Relaxed crystal structures

Ca12Be17O29 (F-43m), relaxed in r2SCAN:
{"group": "F-43m", "cell": {"a": 14.165}, "sites": [["Ca", "24f", 0.3352, 0, 0], ["Ca", "24g", 0.0018, 0.25, 0.25], ["Be", "4a", 0, 0, 0], ["Be", "48h", 0.052, 0.052, 0.1819], ["Be", "16e", 0.3419, 0.3419, 0.3419], ["O", "16e", 0.0703, 0.0703, 0.0703], ["O", "48h", 0.0629, 0.0629, 0.784], ["O", "48h", 0.1087, 0.1087, 0.2615], ["O", "4b", 0.5, 0.5, 0.5]]}

CaBeO2 (I-42d), relaxed in r2SCANh:
{"group": "I-42d", "cell": {"a": 5.011, "c": 6.396}, "sites": [["Be", "4a", 0, 0, 0], ["Ca", "4b", 0, 0, 0.5], ["O", "8d", 0.1492, 0.25, 0.125]]}

NaCa2YO4 (I41/amd), relaxed in r2SCAN:
{"group": "I4_1/amd", "origin": 1, "cell": {"a": 13.544, "c": 9.546}, "sites": [["Na", "16h", 0, 0.118, 0.8783], ["Ca", "16h", 0, 0.122, 0.3734], ["Ca", "16f", 0.3807, 0.25, 0.125], ["Y", "16f", 0.1237, 0.25, 0.125], ["O", "16h", 0, 0.1396, 0.1328], ["O", "16h", 0, 0.1257, 0.6173], ["O", "32i", 0.2505, 0.1327, 0.1167]]}

LiCa2YO4 (I41/amd), relaxed in r2SCAN:
{"group": "I4_1/amd", "origin": 1, "cell": {"a": 13.38, "c": 9.407}, "sites": [["Li", "16h", 0, 0.1078, 0.8986], ["Ca", "16h", 0, 0.1205, 0.3697], ["Ca", "16f", 0.3825, 0.25, 0.125], ["Y", "16f", 0.1241, 0.25, 0.125], ["O", "16h", 0, 0.132, 0.1192], ["O", "16h", 0, 0.1245, 0.6178], ["O", "32i", 0.2506, 0.1321, 0.1163]]}

LiCa3YO5 (C2), relaxed in r2SCAN:
{"group": "C2", "cell": {"a": 5.769, "b": 16.79, "c": 5.783, "beta": 109.1}, "sites": [["Li", "2a", 0, 0.008, 0], ["Li", "2a", 0, 0.172, 0], ["Ca", "2a", 0, 0.3849, 0], ["Y", "2a", 0, 0.5846, 0], ["Y", "2a", 0, 0.7894, 0], ["Ca", "2b", 0, 0.0863, 0.5], ["Ca", "2b", 0, 0.2817, 0.5], ["Ca", "2b", 0, 0.4836, 0.5], ["Ca", "2b", 0, 0.6867, 0.5], ["Ca", "2b", 0, 0.8911, 0.5], ["O", "4c", 0.7406, -0.009, 0.2479], ["O", "4c", 0.7356, 0.1849, 0.2396], ["O", "4c", 0.7551, 0.3779, 0.2543], ["O", "4c", 0.7537, 0.5857, 0.2424], ["O", "4c", 0.7665, 0.7899, 0.2508]]}

LiCa3ErO5 (C2), relaxed in r2SCAN:
{"group": "C2", "cell": {"a": 5.746, "b": 16.719, "c": 5.754, "beta": 109.1}, "sites": [["Li", "2a", 0, 0.008, 0], ["Li", "2a", 0, 0.1727, 0], ["Ca", "2a", 0, 0.385, 0], ["Er", "2a", 0, 0.585, 0], ["Er", "2a", 0, 0.789, 0], ["Ca", "2b", 0, 0.0865, 0.5], ["Ca", "2b", 0, 0.2813, 0.5], ["Ca", "2b", 0, 0.4839, 0.5], ["Ca", "2b", 0, 0.6866, 0.5], ["Ca", "2b", 0, 0.8909, 0.5], ["O", "4c", 0.7396, 0.9919, 0.246], ["O", "4c", 0.7339, 0.1849, 0.2362], ["O", "4c", 0.7528, 0.377, 0.2526], ["O", "4c", 0.7553, 0.5856, 0.241], ["O", "4c", 0.7673, 0.7896, 0.2488]]}

LiCa3ErO5 (I-4), relaxed in r2SCAN:
{"group": "I-4", "cell": {"a": 10.589, "c": 9.35}, "sites": [["Li", "8g", 0.1269, 0.035, 0.0966], ["Ca", "8g", 0.1415, 0.0465, 0.6355], ["Ca", "8g", 0.3428, 0.9517, 0.8778], ["Ca", "8g", 0.3483, 0.9466, 0.3729], ["Er", "8g", 0.2462, 0.2517, 0.8777], ["O", "8g", 0.1507, 0.0624, 0.8835], ["O", "8g", 0.1542, 0.0578, 0.383], ["O", "8g", 0.355, 0.9369, 0.124], ["O", "8g", 0.2528, 0.2588, 0.1282], ["O", "8g", 0.3461, 0.9386, 0.6267]]}

LiCa3ErO5 (C2), relaxed in r2SCANh:
{"group": "C2", "cell": {"a": 5.74, "b": 16.701, "c": 5.748, "beta": 109.1}, "sites": [["Li", "2a", 0, 0.008, 0], ["Li", "2a", 0, 0.1722, 0], ["Ca", "2a", 0, 0.3846, 0], ["Er", "2a", 0, 0.5846, 0], ["Er", "2a", 0, 0.7885, 0], ["Ca", "2b", 0, 0.0861, 0.5], ["Ca", "2b", 0, 0.2809, 0.5], ["Ca", "2b", 0, 0.4835, 0.5], ["Ca", "2b", 0, 0.6862, 0.5], ["Ca", "2b", 0, 0.8906, 0.5], ["O", "4c", 0.7394, 0.9916, 0.2458], ["O", "4c", 0.7334, 0.1845, 0.2357], ["O", "4c", 0.7527, 0.3766, 0.2526], ["O", "4c", 0.7552, 0.5853, 0.2407], ["O", "4c", 0.7675, 0.7892, 0.2487]]}

LiCa3ErO5 (Cc), relaxed in r2SCAN:
{"group": "Cc", "cell": {"a": 5.809, "b": 16.555, "c": 5.831, "beta": 110.79}, "sites": [["Li", "4a", 0, 0.043, 0], ["Ca", "4a", 0.0116, 0.1444, 0.5428], ["Ca", "4a", 0.0138, 0.35, 0.5466], ["Ca", "4a", 0.0159, 0.2443, 0.0476], ["Er", "4a", 0.0076, 0.4506, 0.0437], ["O", "4a", 0.2377, 0.4548, 0.8082], ["O", "4a", 0.2581, 0.3547, 0.2875], ["O", "4a", 0.2643, 0.2499, 0.7962], ["O", "4a", 0.2778, 0.0467, 0.7869], ["O", "4a", 0.2784, 0.1495, 0.3127]]}

LiCa3ErO5 (P21), relaxed in r2SCAN:
{"group": "P2_1", "cell": {"a": 7.42, "b": 4.666, "c": 7.571, "beta": 90.86}, "sites": [["Li", "2a", 0.0361, 0, 0.3892], ["Ca", "2a", 0.1456, 0.5373, 0.0511], ["Ca", "2a", 0.3357, 0.5349, 0.4447], ["Ca", "2a", 0.4416, 0.0359, 0.1539], ["Er", "2a", 0.2388, 0.0353, 0.736], ["O", "2a", 0.0402, 0.5596, 0.3482], ["O", "2a", 0.1602, 0.0371, 0.0167], ["O", "2a", 0.2531, 0.5372, 0.7453], ["O", "2a", 0.3463, 0.0353, 0.4598], ["O", "2a", 0.457, 0.5362, 0.1551]]}
